Relaxed point defects in MgBe4Se5 (I-4)

Each is one defect in a periodic cell, named by the atoms that it adds and removes. Nearby atoms may have rearranged, and its site needn't be the most stable one. Unless it was free, the lattice is the bulk crystal's, which may come from another functional.

Se in place of one Be atom (Be19Mg5Se26, charge +4), loosely relaxed in r2SCAN+rVV10:
50
Lattice="0 8.3642 -5.3298 8.3642 0 -5.3298 -4.1821 -4.1821 -7.9946" pbc="T T T"
Be 3.381 1.657 -15.969
Se 5.155 2.385 -14.802
Se -0.027 4.208 -14.653
Se 1.888 0.985 -14.439
Be 0.659 2.514 -13.414
Be 2.558 -0.814 -13.287
Mg 4.044 4.092 -13.342
Mg 4.175 -4.042 -13.205
Se -1.071 1.747 -12.297
Se 0.931 -1.797 -12.141
Se 4.216 0.007 -11.975
Se -2.292 5.148 -11.777
Se 2.058 3.089 -11.656
Se 5.8 5.13 -11.682
Be -1.671 3.274 -10.822
Be 1.612 -3.319 -10.669
Be 4.937 -1.675 -10.672
Mg -0.057 -0.024 -10.692
Be 1.779 5.318 -10.745
Be 3.356 1.486 -10.56
Be 6.801 3.284 -10.63
Be 5.015 6.945 -10.541
Se 0.451 3.79 -9.845
Se 5.1 2.371 -9.498
Se 3.265 -2.411 -9.443
Se 3.344 6.003 -9.431
Se -1.823 -0.918 -9.166
Se 6.465 -0.7 -9.222
Se 1.83 0.759 -9.184
Se 6.588 7.472 -9.127
Be 2.61 7.617 -8.068
Be -0.838 -2.527 -8.001
Be 2.617 -0.871 -7.987
Be -2.535 0.819 -8.019
Be 0.986 2.393 -8.015
Se -0.945 5.8 -8.014
Mg 4.27 4.181 -7.913
Be 5.76 0.97 -7.846
Se 0.932 -1.753 -6.857
Se -0.905 1.925 -6.919
Se 7.442 1.851 -6.773
Se 0.963 6.547 -6.689
Se 4.173 0.032 -6.631
Se 2.398 3.204 -6.553
Mg 0.091 0.132 -5.445
Be 3.363 1.634 -5.278
Be 1.532 4.781 -5.337
Se -0.043 4.156 -3.961
Se 1.792 0.944 -3.829
Be 0.821 2.556 -2.615

Mg in place of one Se atom (Be20Mg6Se24, charge +2), relaxed in r2SCAN+rVV10:
50
Lattice="0 8.3642 -5.3298 8.3642 0 -5.3298 -4.1821 -4.1821 -7.9946" pbc="T T T"
Be 3.311 1.6 -16.035
Se 5.055 2.311 -14.799
Se 0.02 4.101 -14.751
Se 1.792 0.902 -14.551
Be 2.52 -0.863 -13.41
Be 0.849 2.519 -13.343
Mg 4.185 4.163 -13.317
Mg -3.844 4.346 -13.099
Se 0.914 -1.838 -12.198
Se -0.945 1.781 -12.205
Se 4.117 0.012 -12.028
Se 2.351 3.241 -11.863
Se 5.967 5.104 -11.838
Mg -1.551 5.536 -11.203
Be 1.622 -3.402 -10.777
Mg -0.01 -0.047 -10.726
Be 6.713 3.36 -10.67
Be 1.657 4.974 -10.701
Be 5.04 6.765 -10.667
Be 3.323 1.646 -10.637
Be 4.684 -1.356 -10.47
Be -1.541 2.93 -10.503
Se 5.094 2.353 -9.481
Se 3.244 5.998 -9.527
Se 3.151 -2.404 -9.438
Se -0.055 4.186 -9.36
Se 6.514 -0.974 -9.252
Se 6.659 7.463 -9.251
Se -1.851 -0.935 -9.209
Se 1.758 0.914 -9.197
Be -0.616 -2.493 -8.389
Be 2.51 7.5 -8.056
Be 2.537 -0.782 -8.019
Be -2.568 0.795 -7.98
Be 5.78 0.879 -7.965
Mg 4.147 4.184 -8.031
Be 0.819 2.489 -7.947
Be -0.859 5.822 -7.906
Se 0.812 -1.836 -6.815
Se 7.478 1.731 -6.79
Se -0.966 1.822 -6.834
Se 0.894 6.614 -6.787
Se 4.158 -0.008 -6.69
Se 2.338 3.255 -6.545
Be 3.334 1.627 -5.352
Be 1.554 4.989 -5.388
Mg 0.007 0.104 -5.323
Se -0.026 4.158 -4.017
Se 1.82 0.924 -3.856
Be 0.776 2.53 -2.694

Mg in place of one Se atom (Be20Mg6Se24, charge +4), loosely relaxed in r2SCAN+rVV10:
50
Lattice="0 8.3642 -5.3298 8.3642 0 -5.3298 -4.1821 -4.1821 -7.9946" pbc="T T T"
Be 3.424 1.565 -16.008
Se 5.129 2.443 -14.865
Se 0.025 4.168 -14.636
Se 1.986 0.883 -14.352
Be 2.037 -1.17 -13.837
Be 0.783 2.534 -13.284
Mg 4.262 4.141 -13.235
Se -0.928 1.777 -12.164
Se 0.919 -1.86 -12.089
Se 2.337 3.326 -11.863
Se -2.341 5.046 -11.919
Se 6.03 5.161 -11.843
Mg 2.808 -0.392 -11.162
Mg -0.292 -0.072 -10.66
Be -1.561 3.346 -10.721
Be 6.727 3.428 -10.697
Be 1.616 5.1 -10.656
Mg 8.337 8.259 -10.654
Be 1.648 -3.509 -10.641
Be 5.008 6.731 -10.637
Be 5.364 -2.157 -10.294
Be 3.084 2.289 -10.177
Se 3.326 -2.326 -9.534
Se 5.089 2.334 -9.518
Se 3.27 6.014 -9.485
Se 0.01 4.209 -9.356
Se 1.72 0.876 -9.22
Se 6.555 7.36 -9.137
Se -1.988 -0.938 -9.042
Be -2.156 1.066 -8.326
Be -0.774 -2.549 -7.983
Be 5.741 0.752 -8.035
Mg 4.29 4.294 -7.984
Be -0.755 5.808 -7.959
Be 2.582 7.539 -8.004
Be 2.586 -0.817 -7.931
Be 0.795 2.718 -7.935
Se 7.427 1.668 -6.895
Se 0.941 -1.779 -6.838
Se -0.889 1.858 -6.796
Se 0.973 6.548 -6.827
Se 4.179 0 -6.649
Se 2.438 3.281 -6.568
Be 3.215 1.585 -5.405
Be 1.624 5.007 -5.381
Mg 0.058 0.018 -5.342
Se 0.008 4.159 -4.024
Se -1.735 -0.925 -3.842
Se 1.84 0.948 -3.821
Be 0.784 2.563 -2.699

Mg in place of one Se atom (Be20Mg6Se24, charge -2, atomic moments summing to 0.8 μB), relaxed in r2SCAN+rVV10:
50
Lattice="0 8.3642 -5.3298 8.3642 0 -5.3298 -4.1821 -4.1821 -7.9946" pbc="T T T"
Be 3.392 1.687 -15.977
Se 5.087 2.383 -14.803
Se -0.027 4.097 -14.687
Se 1.819 0.909 -14.511
Be 2.401 -0.996 -13.462
Mg 4.156 4.264 -13.479
Be 0.805 2.506 -13.317
Mg 3.86 -3.277 -12.804
Se 0.754 -1.909 -12.231
Se -0.901 1.74 -12.102
Se 2.339 3.331 -11.901
Se -2.205 4.961 -11.892
Se 5.908 5.09 -11.818
Mg 3.912 -0.367 -11.62
Be 1.52 -3.397 -10.688
Mg -0.001 -0.09 -10.653
Be 1.606 5.03 -10.684
Be 4.962 6.752 -10.653
Be 3.113 1.792 -10.568
Be -1.638 3.273 -10.61
Be 6.664 3.364 -10.639
Se 3.164 -2.293 -9.644
Se 4.999 2.326 -9.519
Se 3.215 5.992 -9.451
Se 0.002 4.211 -9.289
Se -1.834 -1.012 -9.185
Se 6.531 7.455 -9.219
Se 1.687 0.97 -9.109
Se 6.598 -1.035 -9.047
Be 2.515 -0.861 -8.069
Be 5.714 0.742 -8.107
Be -0.786 -2.625 -8.047
Mg 4.194 4.174 -7.986
Be 0.782 2.618 -7.93
Be 2.436 7.5 -7.95
Be -0.771 5.803 -7.829
Be -2.058 0.034 -7.228
Se 7.301 1.762 -7.012
Se 0.956 -1.827 -6.851
Se -0.939 1.911 -6.781
Se 4.104 -0.03 -6.707
Se 0.849 6.681 -6.637
Se 2.344 3.298 -6.506
Be -2.236 -1.395 -5.779
Mg -0.112 -0.028 -5.388
Be 3.196 1.569 -5.354
Be 1.588 5.074 -5.328
Se -0.039 4.197 -3.995
Se 1.698 0.869 -3.866
Be 0.756 2.537 -2.681

Mg in place of one Se atom (Be20Mg6Se24, charge -4), relaxed in r2SCAN+rVV10:
50
Lattice="0 8.3642 -5.3298 8.3642 0 -5.3298 -4.1821 -4.1821 -7.9946" pbc="T T T"
Be 3.391 1.678 -15.989
Se 5.049 2.458 -14.81
Se -0.063 4.036 -14.704
Se 1.843 0.859 -14.49
Be 2.332 -1.147 -13.497
Mg 4.062 4.295 -13.463
Be 0.761 2.526 -13.357
Mg 3.753 -2.952 -12.5
Se 0.678 -2.076 -12.283
Se -0.861 1.676 -12.065
Se -2.236 4.896 -11.988
Mg 3.873 -0.162 -11.852
Se 2.31 3.3 -11.848
Se 5.898 5.073 -11.843
Mg 0.966 0.122 -11.138
Be 1.443 -3.508 -10.677
Be 4.993 6.732 -10.657
Be -1.637 3.275 -10.639
Be 6.623 3.358 -10.596
Be 1.628 4.989 -10.648
Be 3.074 1.685 -10.517
Se 3.084 -2.302 -9.681
Se 4.977 2.342 -9.462
Se -1.684 -0.869 -9.364
Se 3.25 5.945 -9.45
Se -0.021 4.184 -9.287
Se 6.587 7.434 -9.26
Se 6.53 -1.07 -9.137
Se 1.654 1.019 -8.922
Be 2.511 -0.857 -8.076
Be 5.761 0.732 -8.125
Mg 4.181 4.159 -7.927
Be -0.786 5.798 -7.878
Be 2.462 7.443 -7.939
Be 0.714 2.632 -7.833
Be -1.012 -1.858 -7.516
Be -2.07 -0.004 -7.345
Se 7.373 1.629 -6.987
Se 1.063 -1.865 -6.796
Se 4.123 -0.078 -6.735
Se -1.001 1.9 -6.718
Se 0.85 6.59 -6.666
Se 2.323 3.281 -6.454
Be -2.364 -1.404 -5.905
Mg -0.153 -0.114 -5.456
Be 3.121 1.476 -5.371
Be 1.596 5.045 -5.282
Se -0.047 4.166 -3.966
Se 1.645 0.788 -3.879
Be 0.83 2.506 -2.614

Mg in place of one Se atom (Be20Mg6Se24, charge +3, atomic moments summing to 0.3 μB), relaxed in r2SCAN+rVV10:
50
Lattice="0 8.3642 -5.3298 8.3642 0 -5.3298 -4.1821 -4.1821 -7.9946" pbc="T T T"
Be 3.319 1.578 -16.019
Se 5.053 2.311 -14.784
Se 0.029 4.1 -14.749
Se 1.789 0.906 -14.539
Be 2.502 -0.85 -13.394
Be 0.86 2.525 -13.337
Mg 4.196 4.159 -13.297
Se 0.909 -1.83 -12.191
Se -0.969 1.828 -12.21
Se 4.114 0.003 -12.026
Se 2.351 3.239 -11.863
Se 5.976 5.111 -11.834
Mg -1.435 5.581 -11.136
Be 1.622 -3.384 -10.778
Mg -0.039 -0.036 -10.742
Be 6.713 3.365 -10.668
Be 1.681 4.962 -10.699
Be 5.021 6.754 -10.67
Be 3.308 1.648 -10.642
Be 4.643 -1.231 -10.371
Be -1.487 2.83 -10.414
Se 5.079 2.359 -9.499
Se 3.247 5.994 -9.528
Se 3.165 -2.416 -9.434
Se -0.051 4.176 -9.367
Se 6.526 -0.977 -9.259
Se -1.859 -0.956 -9.171
Se 1.746 0.9 -9.206
Se 6.62 7.439 -9.216
Be -0.48 -2.429 -8.478
Be 2.526 7.508 -8.073
Mg -4.094 -4.156 -7.982
Be 2.555 -0.773 -8.03
Be -2.565 0.801 -7.958
Be 5.743 0.92 -7.973
Mg 4.153 4.184 -8.027
Be 0.839 2.459 -7.924
Be -0.865 5.793 -7.912
Se 0.818 -1.834 -6.802
Se -0.966 1.835 -6.836
Se 7.448 1.778 -6.829
Se 0.917 6.558 -6.838
Se 4.159 -0.008 -6.692
Se 2.348 3.251 -6.538
Be 3.339 1.627 -5.354
Be 1.55 4.97 -5.379
Mg 0.018 0.136 -5.325
Se -0.024 4.155 -4.014
Se 1.832 0.928 -3.851
Be 0.793 2.532 -2.705

Mg in place of one Se atom (Be20Mg6Se24, charge +1, atomic moments summing to 0.4 μB), relaxed in r2SCAN+rVV10:
50
Lattice="0 8.3642 -5.3298 8.3642 0 -5.3298 -4.1821 -4.1821 -7.9946" pbc="T T T"
Be 3.326 1.622 -16.049
Se 5.065 2.311 -14.788
Se 0.052 4.083 -14.801
Se 1.807 0.907 -14.561
Be 2.543 -0.847 -13.393
Be 0.852 2.531 -13.366
Mg 4.176 4.189 -13.342
Se 0.917 -1.831 -12.201
Se -0.925 1.768 -12.197
Se 4.115 0.009 -11.99
Se 2.353 3.251 -11.871
Se 5.971 5.107 -11.849
Mg -1.632 5.534 -11.258
Be 1.646 -3.406 -10.778
Mg -0.007 -0.07 -10.698
Be 6.708 3.359 -10.675
Be 1.644 5.003 -10.732
Be 5.061 6.779 -10.669
Be 3.328 1.645 -10.643
Be 4.725 -1.533 -10.527
Be -1.528 2.925 -10.5
Se 5.097 2.362 -9.47
Se 3.252 5.998 -9.541
Se 3.109 -2.374 -9.403
Se -0.066 4.208 -9.372
Se 6.714 7.489 -9.283
Se -1.842 -0.951 -9.202
Se 6.496 -0.937 -9.207
Se 1.753 0.935 -9.193
Be -0.792 -2.675 -8.292
Be 2.526 7.497 -8.062
Be 2.491 -0.781 -7.994
Be -2.586 0.764 -7.97
Be 5.803 0.861 -7.963
Be 0.804 2.511 -7.957
Mg 4.15 4.195 -8.031
Be -0.857 5.866 -7.914
Mg -3.719 -3.939 -7.762
Se 0.772 -1.836 -6.827
Se 7.488 1.749 -6.776
Se -0.965 1.812 -6.829
Se 0.905 6.625 -6.783
Se 4.15 0 -6.685
Se 2.335 3.269 -6.547
Be 3.335 1.631 -5.352
Be 1.56 5.005 -5.384
Mg -0.014 0.069 -5.309
Se -0.026 4.162 -4.022
Se 1.813 0.926 -3.863
Be 0.786 2.545 -2.679

Mg in place of one Se atom (Be20Mg6Se24, charge -1, atomic moments summing to 0.4 μB), relaxed in r2SCAN+rVV10:
50
Lattice="0 8.3642 -5.3298 8.3642 0 -5.3298 -4.1821 -4.1821 -7.9946" pbc="T T T"
Be 3.377 1.693 -15.979
Se 5.075 2.383 -14.815
Se -0.004 4.141 -14.706
Se 1.769 0.95 -14.545
Be 2.321 -0.858 -13.461
Mg 4.159 4.267 -13.486
Mg 4.16 -4.117 -13.308
Be 0.785 2.547 -13.328
Se 0.793 -1.835 -12.176
Se -0.914 1.766 -12.116
Se 2.324 3.356 -11.906
Se -2.267 4.987 -11.902
Se 5.913 5.094 -11.821
Mg 3.883 -0.346 -11.498
Be 1.593 -3.34 -10.695
Be 1.58 5.054 -10.689
Be 4.962 6.749 -10.651
Mg -0.033 -0.032 -10.618
Be -1.664 3.291 -10.632
Be 6.659 3.357 -10.642
Be 3.049 1.844 -10.536
Se 3.191 -2.229 -9.609
Se 5.006 2.294 -9.512
Se 3.219 5.989 -9.471
Se -0.019 4.203 -9.307
Se -1.835 -0.997 -9.162
Se 6.523 7.462 -9.214
Se 1.67 0.988 -9.076
Se 6.62 -0.98 -9.026
Be -0.793 -2.618 -8.042
Be 2.508 -0.831 -8.031
Be 5.738 0.784 -8.015
Mg 4.157 4.156 -8.016
Be 2.511 7.523 -7.999
Be 0.749 2.62 -7.915
Be -0.817 5.766 -7.884
Be -2.149 0.049 -7.245
Se 0.92 -1.792 -6.83
Se 7.358 1.811 -6.838
Se -0.982 1.904 -6.788
Se 4.113 -0.007 -6.666
Se 0.917 6.552 -6.736
Se 2.343 3.277 -6.5
Be -2.275 -1.39 -5.758
Mg -0.098 0.025 -5.372
Be 3.237 1.596 -5.323
Be 1.616 5.002 -5.289
Se -0.054 4.189 -3.982
Se 1.72 0.898 -3.837
Be 0.766 2.563 -2.641

Mg in place of one Se atom (Be20Mg6Se24, charge -3, atomic moments summing to 0.4 μB), loosely relaxed in r2SCAN+rVV10:
50
Lattice="0 8.3642 -5.3298 8.3642 0 -5.3298 -4.1821 -4.1821 -7.9946" pbc="T T T"
Be 3.391 1.678 -16.007
Se 5.067 2.416 -14.829
Se -0.048 4.068 -14.704
Se 1.819 0.894 -14.538
Be 2.347 -0.979 -13.45
Mg 4.123 4.276 -13.495
Be 0.767 2.514 -13.388
Mg 3.757 -3.017 -12.539
Se 0.721 -1.979 -12.254
Se -0.897 1.713 -12.112
Se -2.241 4.921 -11.962
Se 2.336 3.274 -11.914
Se 5.92 5.075 -11.863
Mg 3.935 -0.216 -11.718
Be 1.464 -3.496 -10.685
Mg 0.059 -0.12 -10.693
Be 1.659 4.969 -10.677
Be 4.992 6.728 -10.679
Be -1.647 3.281 -10.646
Be 6.654 3.357 -10.645
Be 3.095 1.786 -10.535
Se 3.147 -2.312 -9.705
Se 5.013 2.316 -9.496
Se 3.255 5.949 -9.471
Se -1.848 -0.926 -9.261
Se 0.008 4.175 -9.316
Se 6.576 7.438 -9.276
Se 6.616 -1.037 -9.093
Se 1.681 0.955 -9.083
Be 2.572 -0.867 -8.107
Be 5.774 0.733 -8.094
Mg 4.189 4.157 -7.975
Be 0.757 2.59 -7.912
Be -0.746 5.789 -7.876
Be 2.489 7.458 -7.944
Be -0.975 -1.865 -7.446
Be -2.033 -0.007 -7.239
Se 7.343 1.715 -6.938
Se 1.115 -1.871 -6.833
Se 4.14 -0.046 -6.734
Se -0.95 1.882 -6.75
Se 0.869 6.618 -6.676
Se 2.342 3.258 -6.509
Be -2.299 -1.406 -5.825
Mg -0.08 -0.119 -5.456
Be 3.167 1.512 -5.36
Be 1.592 5.045 -5.339
Se -0.042 4.169 -4.003
Se 1.678 0.817 -3.872
Be 0.754 2.497 -2.673

Be in place of one Se atom (Be21Mg5Se24, charge +4), relaxed in r2SCAN+rVV10:
50
Lattice="0 8.3642 -5.3298 8.3642 0 -5.3298 -4.1821 -4.1821 -7.9946" pbc="T T T"
Be 3.299 1.553 -16.012
Se 5.03 2.309 -14.813
Se -0.015 4.106 -14.733
Se 1.768 0.895 -14.539
Be 2.483 -0.829 -13.363
Be 0.831 2.52 -13.355
Mg 4.194 4.148 -13.317
Se 0.907 -1.828 -12.171
Se -0.995 1.831 -12.234
Se 4.117 -0.007 -12.034
Se 2.348 3.208 -11.896
Se 5.952 5.113 -11.831
Mg 8.1 8.19 -10.899
Be 1.58 -3.368 -10.744
Mg -0.084 -0.036 -10.746
Be 3.301 1.624 -10.671
Be 6.713 3.38 -10.674
Be 1.735 4.91 -10.733
Be 5.004 6.745 -10.652
Be -1.552 2.855 -10.487
Be -0.547 5.955 -10.472
Be 4.657 -1.289 -10.433
Se 5.07 2.353 -9.535
Se 3.233 5.986 -9.546
Se 3.163 -2.413 -9.428
Se -0.083 4.148 -9.425
Se -1.884 -0.972 -9.167
Se 1.734 0.892 -9.222
Se 6.55 7.422 -9.156
Be -0.565 -2.456 -8.429
Be 2.645 -0.728 -8.086
Be 2.52 7.505 -8.09
Be -2.587 0.795 -7.998
Mg 4.152 4.187 -8.045
Be 5.678 1.101 -7.893
Be -0.875 5.72 -7.898
Be 0.908 2.365 -7.843
Se -0.996 1.891 -6.9
Se 0.929 6.478 -6.894
Se 0.754 -1.85 -6.768
Se 7.436 1.838 -6.849
Se 4.181 0 -6.69
Se 2.373 3.238 -6.529
Mg -0.015 0.273 -5.356
Be 1.551 4.946 -5.372
Be 3.352 1.63 -5.331
Se -1.8 -1.077 -4.027
Se -0.033 4.154 -4.026
Se 1.827 0.92 -3.859
Be 0.809 2.542 -2.726

Be in place of one Se atom (Be21Mg5Se24, charge -2), loosely relaxed in r2SCAN+rVV10:
50
Lattice="0 8.3642 -5.3298 8.3642 0 -5.3298 -4.1821 -4.1821 -7.9946" pbc="T T T"
Be 3.435 1.724 -15.985
Se 5.13 2.425 -14.822
Se 0.048 4.179 -14.695
Se 1.88 0.954 -14.537
Mg 4.216 4.281 -13.477
Mg 4.207 -4.001 -13.316
Be 2.711 -0.811 -13.314
Be 0.905 2.55 -13.325
Be 4.916 -0.544 -12.722
Se 0.883 -1.739 -12.145
Se -0.834 1.778 -12.113
Se 2.44 3.31 -11.898
Se 5.986 5.164 -11.867
Se -2.215 4.985 -11.846
Be 3.619 -0.518 -11.356
Be 5.348 -1.568 -10.854
Be 1.622 -3.295 -10.739
Be 3.322 1.498 -10.73
Be 6.76 3.381 -10.689
Be 1.658 5.025 -10.703
Be 5.025 6.802 -10.687
Be -1.58 3.292 -10.624
Mg -0.085 -0.009 -10.499
Se 3.276 -2.147 -9.66
Se 5.07 2.383 -9.549
Se 3.288 6.023 -9.494
Se 0.056 4.232 -9.307
Se 6.574 7.512 -9.229
Se -1.988 -0.986 -9.058
Se 1.729 1.036 -9.106
Be 5.777 0.827 -8.133
Be -0.806 -2.601 -8.024
Be 2.52 -0.727 -8.039
Mg 4.266 4.197 -8.021
Be 2.568 7.566 -8.03
Be 0.798 2.635 -7.871
Be -0.762 5.853 -7.949
Se 0.936 -1.777 -6.85
Se 7.352 1.793 -6.939
Se -0.943 1.923 -6.807
Se 0.966 6.628 -6.756
Se 4.171 0.044 -6.705
Se 2.429 3.343 -6.508
Mg -0.051 0.094 -5.425
Be 3.351 1.677 -5.339
Be 1.677 5.058 -5.305
Se 0.022 4.234 -4.002
Se 1.802 0.931 -3.895
Se -1.716 -0.938 -3.843
Be 0.783 2.533 -2.684

Be in place of one Se atom (Be21Mg5Se24, charge -4), loosely relaxed in r2SCAN+rVV10:
50
Lattice="0 8.3642 -5.3298 8.3642 0 -5.3298 -4.1821 -4.1821 -7.9946" pbc="T T T"
Be 3.445 1.751 -16.092
Se 5.199 2.326 -14.861
Se -0.074 4.115 -14.666
Se 1.938 1.08 -14.513
Be 0.841 2.612 -13.332
Mg 4.262 4.044 -13.281
Be 3.245 0.446 -12.889
Mg 3.528 -2.153 -12.649
Se 0.866 -1.978 -12.102
Se -0.82 1.726 -12.126
Se -2.414 4.948 -11.885
Se 2.339 3.337 -11.825
Se 6.015 5.056 -11.781
Be 4.559 -0.121 -11.739
Be 3.327 1.481 -10.88
Be -1.546 3.315 -10.708
Be 6.831 3.293 -10.677
Be 1.621 5.09 -10.655
Be 1.556 -3.489 -10.644
Mg 0.094 -0.113 -10.649
Be 5.074 6.741 -10.619
Be 5.075 -1.779 -10.545
Se 5.111 2.235 -9.591
Se 3.213 -2.523 -9.386
Se 3.346 5.908 -9.422
Se -1.814 -1.077 -9.299
Se 0.079 4.18 -9.314
Se 6.682 7.541 -9.298
Se 1.853 0.902 -9.17
Se 6.6 -1.142 -9.072
Be -2.959 0.473 -8.15
Be 5.843 0.665 -8.094
Be -0.889 -2.661 -7.999
Be 2.502 -0.884 -7.994
Be 0.986 2.578 -7.954
Mg 4.428 4.044 -7.973
Be 2.445 7.483 -8.037
Be -0.704 5.755 -7.851
Se 7.422 1.642 -7.057
Se -0.746 1.967 -6.866
Se 0.804 -1.764 -6.79
Se 4.17 -0.086 -6.688
Se 0.933 6.591 -6.694
Se 2.548 3.251 -6.5
Mg -1.278 -0.305 -6.069
Be 1.679 5.018 -5.384
Be 3.304 1.474 -5.269
Se 1.669 0.714 -4.038
Se 0.065 4.169 -4.013
Be 0.799 2.319 -2.801

Be in place of one Se atom (Be21Mg5Se24, charge +1, atomic moments summing to 0.5 μB), loosely relaxed in r2SCAN+rVV10:
50
Lattice="0 8.3642 -5.3298 8.3642 0 -5.3298 -4.1821 -4.1821 -7.9946" pbc="T T T"
Be 3.318 1.619 -16.033
Se 5.066 2.32 -14.804
Se 0.006 4.124 -14.709
Se 1.796 0.904 -14.551
Be 2.534 -0.859 -13.398
Be 0.841 2.532 -13.346
Mg 4.178 4.183 -13.337
Se 0.897 -1.822 -12.196
Se -0.945 1.779 -12.186
Se 4.14 -0.047 -12.006
Se 2.365 3.241 -11.86
Se 5.973 5.119 -11.848
Be -1.718 5.476 -11.267
Be 1.602 -3.386 -10.731
Mg -0.049 -0.076 -10.675
Be 3.342 1.614 -10.659
Be 6.722 3.365 -10.684
Be 1.663 5.029 -10.736
Be 5.059 6.788 -10.663
Be 4.83 -1.676 -10.622
Be -1.595 3.053 -10.581
Se 3.161 -2.389 -9.452
Se 5.109 2.35 -9.49
Se -0.128 4.295 -9.468
Se 3.265 6.007 -9.509
Se 6.525 -0.991 -9.301
Se 1.756 0.929 -9.222
Se 6.677 7.5 -9.237
Se -1.841 -1.002 -9.143
Be -0.77 -2.653 -8.045
Be 2.533 -0.788 -8.035
Be -2.584 0.752 -7.992
Be 5.806 0.848 -7.997
Be 0.803 2.488 -7.977
Mg 4.162 4.178 -8.038
Be 2.524 7.519 -8.029
Be -0.862 5.882 -7.933
Mg -3.735 -3.903 -7.657
Se -0.967 1.825 -6.858
Se 0.882 -1.8 -6.824
Se 7.488 1.72 -6.775
Se 0.887 6.66 -6.758
Se 4.17 0 -6.708
Se 2.318 3.282 -6.572
Mg 0.007 0.064 -5.354
Be 3.33 1.633 -5.367
Be 1.551 5.018 -5.388
Se -0.022 4.16 -4.01
Se 1.811 0.928 -3.869
Be 0.794 2.531 -2.662

Be in place of one Se atom (Be21Mg5Se24, charge -1, atomic moments summing to 0.5 μB), loosely relaxed in r2SCAN+rVV10:
50
Lattice="0 8.3642 -5.3298 8.3642 0 -5.3298 -4.1821 -4.1821 -7.9946" pbc="T T T"
Be 3.417 1.713 -15.997
Se 5.115 2.411 -14.838
Se 0.055 4.188 -14.703
Se 1.856 0.959 -14.537
Mg 4.241 4.279 -13.489
Be 2.648 -0.726 -13.274
Be 0.874 2.557 -13.341
Be 5.033 -0.468 -12.717
Se 0.859 -1.728 -12.145
Se -0.859 1.794 -12.133
Se 2.433 3.317 -11.922
Se -2.254 5.017 -11.86
Se 5.991 5.148 -11.869
Be 3.688 -0.513 -11.314
Be 1.616 -3.295 -10.761
Be 5.432 -1.544 -10.8
Be 6.769 3.364 -10.713
Be 1.648 5.032 -10.707
Be 5.02 6.78 -10.687
Be 3.252 1.666 -10.643
Be -1.608 3.303 -10.64
Mg -0.131 0.004 -10.53
Se 3.295 -2.136 -9.69
Se 5.082 2.353 -9.543
Se 3.283 6.007 -9.503
Se 0.042 4.22 -9.33
Se 6.563 7.499 -9.232
Se -1.975 -0.992 -9.061
Se 1.723 1.009 -9.144
Be 5.79 0.833 -8.065
Mg -4.155 -4.104 -8.016
Be -0.8 -2.605 -8.028
Be 2.542 -0.738 -8.044
Mg 4.246 4.182 -8.023
Be -0.755 5.824 -7.951
Be 2.582 7.552 -8.034
Be 0.778 2.626 -7.898
Se 0.946 -1.777 -6.865
Se 7.37 1.828 -6.847
Se -0.96 1.88 -6.829
Se 0.982 6.585 -6.781
Se 4.171 0.034 -6.695
Se 2.409 3.31 -6.524
Mg -0.006 0.098 -5.418
Be 3.336 1.666 -5.337
Be 1.669 5.028 -5.318
Se 0.008 4.215 -4.006
Se 1.809 0.931 -3.867
Se -1.667 -0.912 -3.802
Be 0.773 2.534 -2.671

Be in place of one Se atom (Be21Mg5Se24, charge -3, atomic moments summing to 0.4 μB), loosely relaxed in r2SCAN+rVV10:
50
Lattice="0 8.3642 -5.3298 8.3642 0 -5.3298 -4.1821 -4.1821 -7.9946" pbc="T T T"
Be 3.428 1.729 -16.13
Se 5.185 2.38 -14.933
Se -0.088 4.114 -14.684
Se 1.962 1.061 -14.52
Be 0.828 2.598 -13.357
Mg 4.232 4.07 -13.328
Be 3.389 0.582 -12.93
Mg 3.514 -2.239 -12.521
Se -0.843 1.727 -12.162
Se 0.859 -1.972 -12.122
Se -2.395 5.023 -11.89
Se 2.338 3.305 -11.844
Se 5.992 5.01 -11.792
Be 4.656 -0.005 -11.679
Be 3.255 1.464 -10.86
Be -1.556 3.339 -10.76
Be 1.52 -3.504 -10.676
Mg 0.051 -0.116 -10.688
Be 6.772 3.246 -10.691
Be 1.645 5.049 -10.643
Be 5.055 6.709 -10.619
Be 5.128 -1.727 -10.512
Se 5.097 2.16 -9.6
Se 3.21 -2.495 -9.45
Se 3.344 5.878 -9.402
Se -1.816 -1.013 -9.269
Se 0.057 4.157 -9.331
Se 6.668 7.527 -9.319
Se 1.816 0.873 -9.198
Se 6.593 -1.135 -8.982
Be -2.686 0.764 -8.079
Be -0.875 -2.628 -8.035
Be 2.524 -0.881 -8.019
Be 5.847 0.688 -8.004
Be 0.924 2.53 -8.01
Mg 4.418 3.989 -7.956
Be 2.42 7.466 -8.035
Be -0.706 5.714 -7.833
Se 7.409 1.739 -6.974
Se -0.88 1.857 -6.948
Se 0.868 -1.817 -6.817
Se 4.156 -0.099 -6.673
Se 0.909 6.585 -6.687
Se 2.475 3.203 -6.532
Mg -1.033 -0.379 -5.891
Be 1.657 4.997 -5.408
Be 3.272 1.463 -5.273
Se 0.036 4.131 -4.051
Se 1.629 0.723 -4.017
Be 0.792 2.357 -2.758
